Relaxed structures from a DFT study of the coincidence interface of Al3Sc(111) with Si-terminated 3C-SiC(111)

They can include metastable forms and reference structures, such as a clean host or a free molecule. Learned potentials proposed many of the starting structures, and made any amorphous part.

A slab (Al45C52Sc15Si52), relaxed in r2SCAN with the first 26 atoms held:
164
Lattice="11.5584 0 0 -5.7792 10.0099 0 0 0 30.2812" pbc="T T F"
Si 3.138 0.761 23.652
Si 6.25 1.531 23.652
Si 9.362 2.301 23.652
Si 0.915 3.071 23.652
Si 4.027 3.841 23.652
Si 7.139 4.611 23.652
Si -1.307 5.381 23.652
Si 1.804 6.151 23.652
Si 4.916 6.921 23.652
Si -3.53 7.691 23.652
Si -0.418 8.461 23.652
Si 2.694 9.231 23.652
Si -5.753 10.001 23.652
C 9.806 0.504 24.281
C 1.36 1.274 24.281
C 4.472 2.044 24.281
C 7.584 2.814 24.281
C -0.863 3.584 24.281
C 2.249 4.354 24.281
C 5.361 5.124 24.281
C -3.086 5.894 24.281
C 0.026 6.664 24.281
C 3.138 7.434 24.281
C 6.25 8.204 24.281
C -2.197 8.974 24.281
C 0.915 9.744 24.281
Al 5.139 1.042 6.605
Al 10.916 1.031 6.587
Al 0.782 3.509 6.559
Al 3.715 3.507 6.559
Al 6.573 3.512 6.587
Al 9.494 3.507 6.605
Al 2.25 6.047 6.559
Al 8.03 6.054 6.647
Al -2.114 8.51 6.647
Al 0.817 8.52 6.587
Al 3.672 8.513 6.605
Al 6.61 8.508 6.647
Sc 2.252 1.017 6.735
Sc 8.028 1.018 6.725
Sc -0.643 6.021 6.735
Sc 5.138 6.025 6.735
Al 9.482 1.848 9.024
Al 0.761 1.852 8.991
Al 3.708 1.867 9.014
Al 6.582 1.862 9.024
Al -0.635 4.335 9.014
Al 5.16 4.316 8.991
Al 0.827 6.894 8.991
Al 3.674 6.861 9.014
Al 2.241 9.353 9.024
Sc 8.07 4.344 9.134
Sc 2.249 4.354 9.124
Al -2.097 6.887 9.092
Al 6.615 6.852 9.092
Al -3.55 9.334 9.092
Sc 5.109 9.328 9.134
Sc -0.652 9.401 9.134
Sc -0.626 2.674 11.33
Sc 5.141 2.705 11.33
Sc 2.232 7.684 11.33
Al 0.757 0.142 11.397
Al 6.643 5.169 11.397
Al -0.653 7.752 11.397
Al 2.185 2.667 11.501
Al 3.742 5.143 11.501
Al 0.82 5.253 11.501
Al 9.503 0.147 11.571
Al 3.64 0.244 11.56
Al 6.537 0.176 11.571
Al 8.045 2.73 11.571
Al -2.006 5.205 11.56
Al 5.114 7.614 11.56
Sc -3.53 7.691 11.563
Al 6.311 1.915 13.669
Al 9.664 2.056 13.669
Al 3.625 3.228 13.697
Al 0.586 3.726 13.697
Al 2.537 6.109 13.697
Al 2.33 9.092 13.669
Sc 1.536 1.062 13.966
Sc 5.457 5.383 13.966
Sc -0.246 6.618 13.966
Al -3.202 5.996 14.05
Al 6.396 8.254 14.05
Al -2.226 8.823 14.05
Si 3.196 0.745 16.11
Si 6.272 1.555 16.113
Si 9.372 2.27 16.113
Si 0.908 3.107 16.113
Si 3.999 3.817 16.113
Si 7.198 4.638 16.122
Si -1.35 5.339 16.11
Si 1.839 6.139 16.113
Si 4.901 6.979 16.11
Si -0.471 8.498 16.122
Si 2.662 9.238 16.113
Si 5.799 9.937 16.122
Si -3.53 7.691 16.238
C 1.364 1.263 16.644
C 5.369 5.133 16.644
C 0.015 6.667 16.644
C 9.808 0.473 16.724
C 4.492 2.04 16.744
C 7.61 2.831 16.724
C -0.877 3.569 16.744
C 3.132 7.454 16.744
C 0.888 9.758 16.724
C 2.249 4.354 16.753
C -3.077 5.897 16.828
C 6.248 8.195 16.828
C -2.203 8.981 16.828
Si 9.81 0.492 18.629
Si 1.363 1.268 18.607
Si 4.477 2.042 18.638
Si 7.592 2.823 18.629
Si -0.867 3.58 18.638
Si 2.249 4.354 18.637
Si 5.365 5.13 18.607
Si 0.019 6.665 18.607
Si 3.137 7.44 18.638
Si 0.903 9.747 18.629
Si -3.081 5.892 18.698
Si 6.246 8.202 18.698
Si -2.197 8.979 18.698
C 8.028 1.018 19.216
C -0.412 1.78 19.215
C 2.691 2.552 19.217
C 5.808 3.337 19.215
C 0.467 4.873 19.217
C 3.589 5.638 19.217
C 1.35 7.945 19.215
C 4.918 0.254 19.253
C 8.921 4.093 19.253
C 6.689 6.4 19.252
C -1.743 7.177 19.252
C 4.466 8.716 19.253
C -3.979 9.496 19.252
Si 8.028 1.018 21.133
Si -0.413 1.785 21.134
Si 2.691 2.555 21.134
Si 5.806 3.333 21.134
Si 0.47 4.871 21.134
Si 3.586 5.636 21.134
Si 1.355 7.945 21.134
Si 4.92 0.253 21.154
Si 8.92 4.091 21.154
Si 6.689 6.401 21.156
Si -1.744 7.176 21.156
Si 4.465 8.718 21.154
Si -3.977 9.496 21.156
C 3.139 0.765 21.724
C 6.253 1.537 21.715
C 9.366 2.295 21.715
C 0.915 3.072 21.71
C 4.026 3.84 21.71
C 7.14 4.608 21.724
C -1.305 5.378 21.724
C 1.806 6.15 21.71
C 4.913 6.92 21.724
C -3.53 7.691 21.717
C -0.416 8.463 21.724
C 2.686 9.23 21.715
C -5.756 10.002 21.724

A slab (Al48C52Sc16Si52), relaxed in r2SCAN with the first 26 atoms held:
168
Lattice="11.5584 0 0 -5.7792 10.0099 0 0 0 30.2812" pbc="T T F"
Si 3.102 0.767 23.652
Si 6.214 1.537 23.652
Si 9.326 2.307 23.652
Si 0.879 3.077 23.652
Si 3.991 3.847 23.652
Si 7.103 4.617 23.652
Si -1.344 5.387 23.652
Si 1.768 6.157 23.652
Si 4.88 6.927 23.652
Si -3.566 7.697 23.652
Si -0.454 8.467 23.652
Si 2.657 9.237 23.652
Si 5.769 10.007 23.652
C 4.88 0.254 24.281
C 7.992 1.024 24.281
C -0.454 1.794 24.281
C 2.657 2.564 24.281
C 5.769 3.334 24.281
C 8.881 4.104 24.281
C 0.435 4.874 24.281
C 3.547 5.644 24.281
C 6.658 6.414 24.281
C -1.788 7.184 24.281
C 1.324 7.954 24.281
C 4.436 8.724 24.281
C -4.011 9.494 24.281
Al -0.013 1.69 6.417
Al 5.769 1.684 6.433
Al -1.443 4.162 6.427
Al 1.422 4.167 6.423
Al 4.341 4.159 6.433
Al 7.198 4.158 6.433
Al -2.895 6.682 6.423
Al 2.879 6.683 6.427
Al -4.321 9.164 6.417
Al -1.465 9.166 6.427
Al 1.442 9.163 6.423
Al 4.305 9.158 6.417
Sc -0.01 6.671 6.545
Sc 2.882 1.668 6.554
Sc 8.656 1.666 6.554
Sc 5.771 6.667 6.554
Al 1.4 2.523 8.849
Al -0.012 4.975 8.85
Al -4.307 7.523 8.849
Al -1.477 7.52 8.85
Al 1.459 7.516 8.85
Al 2.877 9.966 8.849
Al -1.435 2.511 8.85
Al 4.35 2.519 8.863
Al 7.185 2.512 8.863
Al 5.773 4.971 8.863
Al 4.305 7.516 8.85
Al -2.9 9.984 8.85
Sc 5.769 10.007 8.941
Sc 5.766 0.002 8.978
Sc 2.885 5.003 8.978
Sc 8.657 4.997 8.978
Sc -0.042 3.336 11.244
Sc 2.894 8.31 11.244
Sc -2.882 8.366 11.244
Al 1.402 0.838 11.303
Al 4.287 0.848 11.285
Al 7.22 0.801 11.32
Al 10.115 0.8 11.303
Al 2.851 3.344 11.32
Sc 5.769 3.334 11.276
Al 8.663 3.293 11.285
Al -1.447 5.838 11.296
Al 1.43 5.842 11.296
Al 4.358 5.861 11.285
Al 7.238 5.856 11.32
Al -0.012 8.332 11.296
Al 5.791 8.364 11.303
Al 5.743 1.627 13.618
Al 1.331 4.143 13.633
Al 4.304 4.21 13.618
Al 7.26 4.165 13.618
Sc -0.01 6.671 13.649
Al -2.869 6.773 13.633
Al 1.508 9.095 13.633
Al -0.068 1.615 13.69
Sc 8.595 1.582 13.687
Sc 2.84 1.763 13.687
Al -1.491 4.149 13.692
Al 2.914 6.649 13.692
Sc 5.874 6.657 13.687
Al 4.397 9.148 13.69
Al -4.359 9.248 13.69
Al -1.453 9.214 13.692
Si 3.137 0.655 16.129
Si 6.208 1.562 16.122
Si 9.406 2.393 16.129
Si 0.944 3.073 16.095
Si 4.016 3.839 16.122
Si 7.084 4.6 16.122
Si -1.328 5.383 16.121
Si 1.764 6.173 16.121
Si 4.766 6.953 16.129
Si -3.602 7.643 16.095
Si -0.466 8.455 16.121
Si 2.629 9.295 16.095
Si 5.769 10.007 16.114
C 8.009 1.08 16.698
C -0.407 1.808 16.742
C 2.698 2.521 16.698
C 0.45 4.868 16.744
C 6.601 6.4 16.698
C -1.801 7.173 16.744
C 1.321 7.97 16.744
C 4.4 8.757 16.742
C -4.022 9.446 16.742
C 4.914 0.23 16.759
C 5.769 3.334 16.76
C 8.885 4.145 16.759
C 3.509 5.627 16.759
Si 8.005 1.05 18.627
Si -0.434 1.799 18.644
Si 2.673 2.54 18.627
Si 0.442 4.87 18.646
Si 6.629 6.412 18.627
Si -1.795 7.179 18.646
Si 1.323 7.962 18.646
Si 4.421 8.739 18.644
Si -4.017 9.473 18.644
Si 4.897 0.245 18.65
Si 5.769 3.334 18.651
Si 8.881 4.123 18.65
Si 3.53 5.634 18.65
C 9.774 0.527 19.231
C 1.336 1.27 19.231
C 4.443 2.042 19.237
C 7.551 2.831 19.237
C -0.896 3.594 19.236
C 2.214 4.341 19.234
C 5.314 5.128 19.237
C -3.139 5.91 19.234
C -0.01 6.671 19.234
C 3.097 7.442 19.236
C 6.198 8.205 19.231
C -2.231 8.976 19.236
C 0.896 9.761 19.234
Si 9.771 0.517 21.142
Si 1.329 1.277 21.142
Si 4.437 2.048 21.145
Si 7.549 2.823 21.145
Si -0.898 3.592 21.145
Si 2.213 4.35 21.144
Si 5.321 5.131 21.145
Si -3.131 5.906 21.144
Si -0.01 6.671 21.143
Si 3.1 7.441 21.145
Si 6.208 8.208 21.142
Si -2.232 8.979 21.145
Si 0.888 9.756 21.144
C 3.105 0.765 21.721
C 6.217 1.539 21.72
C 9.326 2.311 21.721
C 0.879 3.072 21.72
C 3.991 3.844 21.72
C 7.1 4.619 21.72
C -1.348 5.389 21.716
C 1.769 6.152 21.716
C 4.877 6.926 21.721
C -3.57 7.7 21.72
C -0.45 8.47 21.716
C 2.662 9.239 21.72
C 5.769 10.007 21.715

A slab (Al48C52Sc16Si52), relaxed in r2SCAN with the first 26 atoms held:
168
Lattice="11.5584 0 0 -5.7792 10.0099 0 0 0 30.2812" pbc="T T F"
Si -0.004 0.005 23.652
Si 3.108 0.775 23.652
Si 6.22 1.545 23.652
Si 9.332 2.315 23.652
Si 0.886 3.085 23.652
Si 3.997 3.855 23.652
Si 7.109 4.625 23.652
Si -1.337 5.395 23.652
Si 1.775 6.165 23.652
Si 4.887 6.935 23.652
Si -3.56 7.705 23.652
Si -0.448 8.475 23.652
Si 2.664 9.245 23.652
C 9.777 0.519 24.281
C 1.33 1.289 24.281
C 4.442 2.059 24.281
C 7.554 2.829 24.281
C -0.893 3.599 24.281
C 2.219 4.369 24.281
C 5.331 5.139 24.281
C -3.115 5.909 24.281
C -0.004 6.679 24.281
C 3.108 7.449 24.281
C 6.22 8.219 24.281
C -2.226 8.989 24.281
C 0.886 9.759 24.281
Al -0.007 1.707 6.389
Al 5.777 1.691 6.414
Al -1.435 4.174 6.403
Al 1.424 4.175 6.399
Al 4.346 4.166 6.414
Al 7.205 4.168 6.414
Al -2.886 6.694 6.399
Al 2.881 6.691 6.403
Al -4.308 9.168 6.389
Al -1.457 9.171 6.403
Al 1.451 9.167 6.399
Al 4.304 9.162 6.389
Sc 2.886 1.675 6.538
Sc 8.664 1.673 6.538
Sc 5.777 6.678 6.538
Sc -0.004 6.679 6.567
Al -1.432 2.525 8.832
Al 1.403 2.533 8.828
Al 4.36 2.526 8.84
Al 7.19 2.524 8.84
Al 5.777 4.976 8.84
Al -4.297 7.534 8.828
Al 4.308 7.519 8.832
Al -2.887 9.993 8.832
Al 2.884 9.969 8.828
Sc -0.004 0.005 8.893
Al -0.01 4.984 8.855
Al -1.468 7.532 8.855
Al 1.467 7.521 8.855
Sc -2.89 5.02 8.953
Sc 2.876 5.008 8.953
Sc 0.003 10.008 8.953
Al 1.416 0.844 11.236
Al 4.33 0.844 11.244
Al 10.119 0.815 11.236
Sc -0.057 3.344 11.239
Al 8.662 3.339 11.244
Al 4.335 5.843 11.244
Sc 2.911 8.3 11.239
Sc -2.865 8.392 11.239
Al 5.792 8.367 11.236
Al 7.23 0.802 11.285
Sc 5.776 3.342 11.275
Al 2.849 3.352 11.285
Al 1.413 5.841 11.322
Al -1.437 5.871 11.322
Al 7.248 5.871 11.285
Al 0.014 8.324 11.322
Al -0.059 1.619 13.631
Al 5.805 1.626 13.622
Sc 8.655 1.648 13.567
Sc 2.869 1.696 13.567
Al 4.276 4.175 13.622
Al 7.247 4.225 13.622
Sc 5.803 6.683 13.567
Al 4.407 9.16 13.631
Al -4.358 9.257 13.631
Al 1.317 4.099 13.669
Al -1.52 4.188 13.685
Al 2.912 6.611 13.685
Al -2.898 6.825 13.669
Al 1.57 9.112 13.669
Al -1.402 9.237 13.685
Sc -0.004 6.679 13.863
Si -0.004 0.005 16.136
Si 3.111 0.724 16.114
Si 6.229 1.563 16.136
Si 9.375 2.343 16.114
Si 0.938 3.089 16.112
Si 4.008 3.839 16.136
Si 7.09 4.624 16.136
Si -1.363 5.356 16.103
Si 1.822 6.163 16.103
Si 4.841 6.959 16.114
Si -3.583 7.658 16.112
Si -0.47 8.517 16.103
Si 2.635 9.289 16.112
C -0.004 6.679 16.605
C 9.781 0.524 16.747
C 1.333 1.282 16.747
C -0.852 3.6 16.746
C 2.25 4.382 16.749
C -3.119 5.876 16.749
C 3.087 7.483 16.746
C 6.213 8.22 16.747
C -2.246 8.953 16.746
C 0.859 9.778 16.749
C 4.443 2.047 16.753
C 7.564 2.836 16.753
C 5.32 5.143 16.753
Si 9.778 0.52 18.648
Si 1.331 1.287 18.648
Si 4.439 2.055 18.647
Si 7.559 2.828 18.647
Si -0.878 3.597 18.643
Si 2.232 4.378 18.644
Si 5.329 5.143 18.647
Si -3.114 5.893 18.644
Si -0.004 6.679 18.602
Si 3.102 7.462 18.643
Si 6.218 8.219 18.648
Si -2.235 8.976 18.643
Si 0.872 9.765 18.644
C 4.875 0.256 19.24
C 7.996 1.029 19.239
C -0.445 1.803 19.242
C 2.663 2.576 19.239
C 5.776 3.342 19.241
C 8.898 4.105 19.24
C 0.448 4.894 19.218
C 3.554 5.665 19.24
C 6.669 6.421 19.239
C -1.775 7.181 19.218
C 1.317 7.962 19.218
C 4.44 8.734 19.242
C -4.005 9.499 19.242
Si 4.881 0.26 21.146
Si 7.997 1.03 21.145
Si -0.447 1.803 21.147
Si 2.663 2.575 21.145
Si 5.776 3.342 21.146
Si 8.892 4.108 21.146
Si 0.443 4.89 21.137
Si 3.554 5.658 21.146
Si 6.668 6.422 21.145
Si -1.776 7.187 21.137
Si 1.322 7.959 21.137
Si 4.441 8.732 21.147
Si -4.004 9.501 21.147
C -0.004 0.005 21.722
C 3.106 0.777 21.723
C 6.218 1.543 21.721
C 9.332 2.312 21.723
C 0.885 3.091 21.716
C 3.997 3.859 21.721
C 7.113 4.624 21.721
C -1.334 5.394 21.718
C 1.774 6.169 21.718
C 4.889 6.937 21.723
C -3.554 7.703 21.716
C -0.451 8.473 21.718
C 2.659 9.241 21.716

A slab (Al57C52Sc19Si52), relaxed in r2SCAN with the first 26 atoms held:
180
Lattice="11.5584 0 0 -5.7792 10.0099 0 0 0 30.2812" pbc="T T F"
Si 3.106 0.764 23.652
Si 6.218 1.534 23.652
Si 9.33 2.304 23.652
Si 0.884 3.074 23.652
Si 3.995 3.844 23.652
Si 7.107 4.614 23.652
Si -1.339 5.384 23.652
Si 1.773 6.154 23.652
Si 4.885 6.924 23.652
Si -3.562 7.694 23.652
Si -0.45 8.464 23.652
Si 2.662 9.234 23.652
Si 5.774 10.004 23.652
C 4.885 0.25 24.281
C 7.996 1.02 24.281
C -0.45 1.79 24.281
C 2.662 2.56 24.281
C 5.774 3.33 24.281
C 8.886 4.1 24.281
C 0.439 4.87 24.281
C 3.551 5.64 24.281
C 6.663 6.41 24.281
C -1.784 7.18 24.281
C 1.328 7.95 24.281
C 4.44 8.72 24.281
C -4.007 9.49 24.281
Al 3.551 0.659 4.257
Al 9.331 0.662 4.28
Al -0.807 3.125 4.28
Al 2.12 3.125 4.254
Al 4.98 3.124 4.255
Al 7.908 3.123 4.28
Al 0.658 5.661 4.255
Al 6.445 5.658 4.254
Al -3.693 8.131 4.257
Al -0.763 8.131 4.257
Al 2.089 8.137 4.254
Al 5.015 8.136 4.255
Sc 0.661 0.636 4.405
Sc 6.442 0.635 4.405
Sc -2.229 5.639 4.405
Sc 3.551 5.64 4.373
Al -0.811 1.489 6.718
Al 2.129 1.483 6.699
Al 4.966 1.482 6.696
Al 7.916 1.484 6.718
Al -2.231 3.938 6.718
Al 3.548 3.943 6.677
Al -3.696 6.487 6.699
Al -0.758 6.494 6.696
Al 2.083 6.491 6.677
Al 5.022 6.486 6.677
Al -5.113 8.945 6.696
Al 0.662 8.951 6.699
Sc 0.657 3.977 6.781
Sc 6.438 3.966 6.781
Sc -2.228 8.977 6.775
Sc 3.557 8.978 6.781
Al 0.649 2.308 9.114
Sc 3.523 2.306 9.102
Al 6.432 2.28 9.122
Al -0.8 4.825 9.122
Al 2.092 4.824 9.084
Al 4.987 4.785 9.084
Al 7.888 4.794 9.114
Al -2.231 7.317 9.13
Sc 0.677 7.332 9.102
Al 3.574 7.312 9.084
Sc 6.452 7.283 9.102
Al -3.665 9.809 9.13
Al -0.79 9.805 9.13
Al 2.116 9.819 9.114
Al 5.021 9.816 9.122
Sc 9.33 2.304 9.196
Sc 3.551 5.64 11.377
Sc 6.456 0.621 11.488
Sc 0.666 0.656 11.488
Al 4.9 3.059 11.49
Al 2.038 3.173 11.481
Sc -2.248 5.634 11.488
Al 6.444 5.563 11.481
Al 0.641 5.763 11.49
Al 5.112 8.099 11.49
Al 2.171 8.184 11.481
Al 3.53 0.598 11.564
Al 9.387 0.626 11.582
Al 7.848 3.093 11.582
Al -0.803 3.192 11.582
Al -3.63 8.143 11.564
Al -0.805 8.18 11.564
Al 3.403 4.026 13.691
Al 5.023 6.319 13.691
Al 2.227 6.576 13.691
Al 2.198 1.559 13.817
Al 7.762 6.509 13.817
Al 0.693 8.853 13.817
Al 7.933 1.31 13.962
Al -0.669 1.59 13.962
Sc 6.199 3.608 13.959
Al 9.168 4.011 13.962
Sc 0.466 4.363 13.959
Sc 3.987 8.95 13.959
Si 11.513 0.023 16.101
Si 3.078 0.801 16.057
Si 6.263 1.554 16.101
Si 3.978 3.856 16.141
Si -1.344 5.334 16.101
Si 1.792 6.162 16.141
Si 4.883 6.903 16.141
Si -3.581 7.65 16.057
Si -0.403 8.469 16.057
Si 9.33 2.304 16.196
Si 0.934 2.975 16.177
Si 7.167 4.706 16.177
Si 2.552 9.239 16.177
C 4.886 0.274 16.646
C -1.764 7.167 16.646
C -4.028 9.479 16.646
C 5.799 3.363 16.658
C 0.455 4.832 16.658
C 4.399 8.726 16.658
C 7.989 1.028 16.807
C -0.453 1.78 16.807
C 2.693 2.556 16.804
C 8.896 4.103 16.807
C 3.551 5.64 16.768
C 6.651 6.44 16.804
C 1.308 7.926 16.804
Si 4.883 0.261 18.585
Si 5.788 3.343 18.625
Si 0.443 4.852 18.625
Si -1.773 7.177 18.585
Si 4.422 8.726 18.625
Si -4.015 9.483 18.585
Si 7.988 1.025 18.688
Si -0.45 1.781 18.688
Si 2.677 2.558 18.669
Si 8.894 4.105 18.688
Si 3.551 5.64 18.661
Si 6.657 6.424 18.669
Si 1.319 7.938 18.669
C 9.768 0.501 19.248
C 1.336 1.265 19.232
C 4.461 2.052 19.219
C 7.55 2.826 19.248
C -0.886 3.585 19.248
C 2.215 4.356 19.239
C 5.331 5.125 19.239
C -3.111 5.91 19.232
C -0.012 6.646 19.219
C 3.107 7.439 19.239
C 6.203 8.223 19.219
C -2.228 8.977 19.175
C 0.869 9.746 19.232
Si 1.335 1.268 21.144
Si 4.451 2.047 21.138
Si 2.214 4.358 21.149
Si 5.33 5.124 21.149
Si -3.113 5.907 21.144
Si -0.011 6.658 21.138
Si 3.109 7.439 21.149
Si 6.213 8.217 21.138
Si -2.228 8.977 21.113
Si 0.872 9.746 21.144
Si 9.772 0.501 21.157
Si 7.548 2.822 21.157
Si -0.888 3.588 21.157
C 3.115 0.761 21.705
C 6.22 1.533 21.723
C 9.33 2.304 21.717
C 0.888 3.068 21.72
C 3.995 3.841 21.716
C 7.11 4.62 21.72
C -1.34 5.383 21.723
C 1.771 6.155 21.716
C 4.887 6.925 21.716
C -3.564 7.702 21.705
C -0.457 8.458 21.705
C 2.655 9.233 21.72
C 5.773 10.005 21.723

A slab (Al51C52Sc17Si52), relaxed in r2SCAN with the first 26 atoms held:
172
Lattice="11.5584 0 0 -5.7792 10.0099 0 0 0 30.2812" pbc="T T F"
Si 3.126 0.757 23.652
Si 6.238 1.527 23.652
Si 9.35 2.297 23.652
Si 0.903 3.067 23.652
Si 4.015 3.837 23.652
Si 7.127 4.607 23.652
Si -1.319 5.377 23.652
Si 1.792 6.147 23.652
Si 4.904 6.917 23.652
Si -3.542 7.687 23.652
Si -0.43 8.457 23.652
Si 2.682 9.227 23.652
Si -5.765 9.997 23.652
C 9.794 0.5 24.281
C 1.348 1.27 24.281
C 4.46 2.04 24.281
C 7.572 2.81 24.281
C -0.875 3.58 24.281
C 2.237 4.35 24.281
C 5.349 5.12 24.281
C -3.098 5.89 24.281
C 0.014 6.66 24.281
C 3.126 7.43 24.281
C 6.238 8.2 24.281
C -2.209 8.97 24.281
C 0.903 9.74 24.281
Al 1.15 1.598 5.327
Al 2.59 4.125 5.288
Al -0.284 4.129 5.372
Al 5.588 4.074 5.439
Sc 4.084 1.619 5.482
Al 8.37 4.092 5.546
Sc 1.177 6.649 5.538
Al -1.708 6.673 5.499
Al 4.068 6.74 5.467
Al -3.129 9.106 5.455
Al -0.235 9.139 5.506
Al 5.46 9.132 5.513
Al 6.966 1.594 5.567
Al 2.603 9.154 5.608
Sc 9.821 1.613 5.65
Sc 6.944 6.628 5.683
Al 2.582 2.48 7.649
Al -0.276 2.452 7.798
Al 1.188 4.99 7.76
Sc 4.064 4.972 7.753
Al -1.709 9.906 7.81
Al 5.563 2.476 7.887
Al -0.257 7.493 7.939
Sc -4.631 9.975 7.944
Al 6.982 4.914 8.01
Sc -1.666 4.962 7.975
Al -3.129 7.469 7.962
Al 2.642 7.519 7.955
Al 5.469 7.501 7.995
Al 8.361 2.454 8.066
Al 4.036 9.945 8.072
Sc 1.13 9.982 8.287
Sc 1.206 3.287 9.925
Al 2.787 0.892 9.987
Al 4.131 3.314 10.065
Al 2.712 5.745 10.147
Al 5.61 5.817 10.227
Al -1.64 3.247 10.334
Al -3.119 5.809 10.304
Al -0.144 5.778 10.341
Al -4.547 8.31 10.357
Sc -1.64 8.276 10.396
Al -0.163 0.774 10.504
Al 8.437 0.781 10.57
Al 1.232 8.237 10.551
Sc 6.965 3.29 10.739
Sc 4.11 8.263 10.709
Al 5.438 0.802 10.98
Al 2.646 2.69 12.105
Al -3.129 9.841 12.304
Al 0.221 3.974 12.379
Al 4.401 4.761 12.384
Al 8.874 4.409 12.583
Sc 1.712 6.432 12.752
Sc 9.864 1.72 12.867
Sc 7.444 6.906 12.85
Al 5.736 9.314 13.031
Al 0.001 8.818 13.202
Al 7.073 1.423 13.313
Al -1.095 6.254 13.506
Al 2.764 9.115 13.461
Al 6.555 4.13 13.736
Al 4.55 7.023 13.658
Sc 4.433 1.959 14.096
Sc 1.284 1.481 14.207
Al 2.43 4.212 14.296
Al -2.324 8.79 14.439
Al -0.857 3.642 14.598
Si 1.81 6.175 16.036
Si 6.333 1.501 16.067
Si 9.33 2.22 16.07
Si 7.104 4.569 16.108
Si -1.339 5.493 16.147
Si 4.869 6.91 16.116
Si -3.633 7.625 16.13
Si -0.397 8.479 16.12
Si 2.705 9.178 16.051
Si 5.739 9.952 16.069
Si 3.116 0.774 16.203
Si 4.052 3.86 16.173
Si 0.961 3.117 16.298
C 9.788 0.466 16.72
C 1.324 1.265 16.72
C 4.508 2.028 16.681
C 7.6 2.786 16.735
C -3.127 5.875 16.728
C 0.029 6.701 16.722
C 6.204 8.193 16.731
C -2.226 8.963 16.745
C 0.932 9.73 16.696
C -0.872 3.616 16.772
C 2.265 4.39 16.824
C 5.355 5.13 16.761
C 3.114 7.418 16.751
Si 9.79 0.487 18.625
Si 1.334 1.263 18.646
Si 4.482 2.036 18.623
Si 7.583 2.796 18.633
Si -3.11 5.885 18.642
Si 0.024 6.675 18.639
Si 3.119 7.427 18.638
Si 6.224 8.2 18.638
Si 0.916 9.733 18.621
Si -0.884 3.594 18.666
Si 2.25 4.373 18.694
Si 5.35 5.127 18.651
Si -2.214 8.962 18.652
C 4.909 0.238 19.211
C 8.019 1.005 19.226
C -0.436 1.785 19.224
C 2.69 2.547 19.216
C 5.8 3.319 19.222
C 8.9 4.094 19.236
C 0.457 4.876 19.243
C 6.681 6.407 19.236
C -1.767 7.17 19.224
C 1.348 7.948 19.237
C 4.456 8.711 19.233
C -3.993 9.482 19.226
C 3.579 5.642 19.261
Si 4.907 0.242 21.136
Si 8.017 1.009 21.139
Si -0.432 1.784 21.142
Si 2.687 2.548 21.14
Si 5.795 3.319 21.139
Si 8.901 4.093 21.148
Si 6.683 6.406 21.147
Si -1.765 7.173 21.143
Si 1.347 7.947 21.145
Si 4.459 8.714 21.143
Si -3.988 9.484 21.144
Si 0.457 4.869 21.153
Si 3.575 5.638 21.159
C 3.129 0.754 21.713
C 6.239 1.524 21.712
C 9.349 2.296 21.715
C 0.906 3.067 21.711
C 4.017 3.834 21.716
C 7.125 4.606 21.716
C -1.323 5.378 21.719
C 1.793 6.15 21.722
C 4.908 6.921 21.724
C -3.542 7.688 21.716
C -0.432 8.457 21.714
C 2.682 9.227 21.719
C -5.765 9.998 21.715
